Relaxed structures: AgGaSe2O8

In AgGaSe2O8, a fraction x of the Se atoms was replaced by S. Every composition used one cell of 12 atoms with 2 of these sites, and the atoms and the lattice relaxed.

AgGaSeSO8 (Cm), relaxed in HSE06 (VASP):
{"group": "Cm", "cell": {"a": 8.142, "b": 5.271, "c": 7.62, "beta": 91.83}, "sites": [["Ag", "2a", 0.0114, 0, 0.9993], ["Ga", "2a", 0.0001, 0, 0.4932], ["O", "2a", 0.2305, 0, 0.437], ["O", "2a", 0.2391, 0.5, 0.8993], ["O", "2a", 0.2688, 0.5, 0.5361], ["O", "2a", 0.2732, 0, 0.1237], ["O", "4b", 0.0322, 0.2475, 0.688], ["O", "4b", 0.4557, 0.2269, 0.3165], ["S", "2a", 0.3492, 0, 0.2958], ["Se", "2a", 0.1519, 0.5, 0.7066]]}

AgGaS2O8 (C2/m), relaxed in r2SCAN (VASP) (doubtful: two programs disagree under PBEsol):
{"group": "C2/m", "cell": {"a": 7.943, "b": 5.13, "c": 7.25, "beta": 91.58}, "sites": [["Ag", "2a", 0, 0, 0], ["Ga", "2c", 0, 0, 0.5], ["O", "4i", 0.2131, 0.5, 0.1075], ["O", "4i", 0.2386, 0, 0.5565], ["O", "8j", 0.0298, 0.2651, 0.3053], ["S", "4i", 0.1397, 0.5, 0.2864]]}

AgGaS2O8 (C2/m), relaxed in PBEsol (VASP) (doubtful: two programs disagree under PBEsol):
{"group": "C2/m", "cell": {"a": 7.995, "b": 5.139, "c": 7.304, "beta": 91.34}, "sites": [["Ag", "2a", 0, 0, 0], ["Ga", "2c", 0, 0, 0.5], ["O", "4i", 0.2311, 0.5, 0.8907], ["O", "4i", 0.2357, 0, 0.4453], ["O", "8j", 0.0389, 0.2642, 0.6938], ["S", "4i", 0.1498, 0.5, 0.7114]]}

AgGaS2O8 (C2/m), relaxed in HSE06 (VASP):
{"group": "C2/m", "cell": {"a": 8.074, "b": 5.111, "c": 7.61, "beta": 92.52}, "sites": [["Ag", "2a", 0, 0, 0], ["Ga", "2c", 0, 0, 0.5], ["O", "4i", 0.2295, 0, 0.4386], ["O", "4i", 0.2339, 0.5, 0.8765], ["O", "8j", 0.0479, 0.2661, 0.6838], ["S", "4i", 0.1552, 0.5, 0.7041]]}
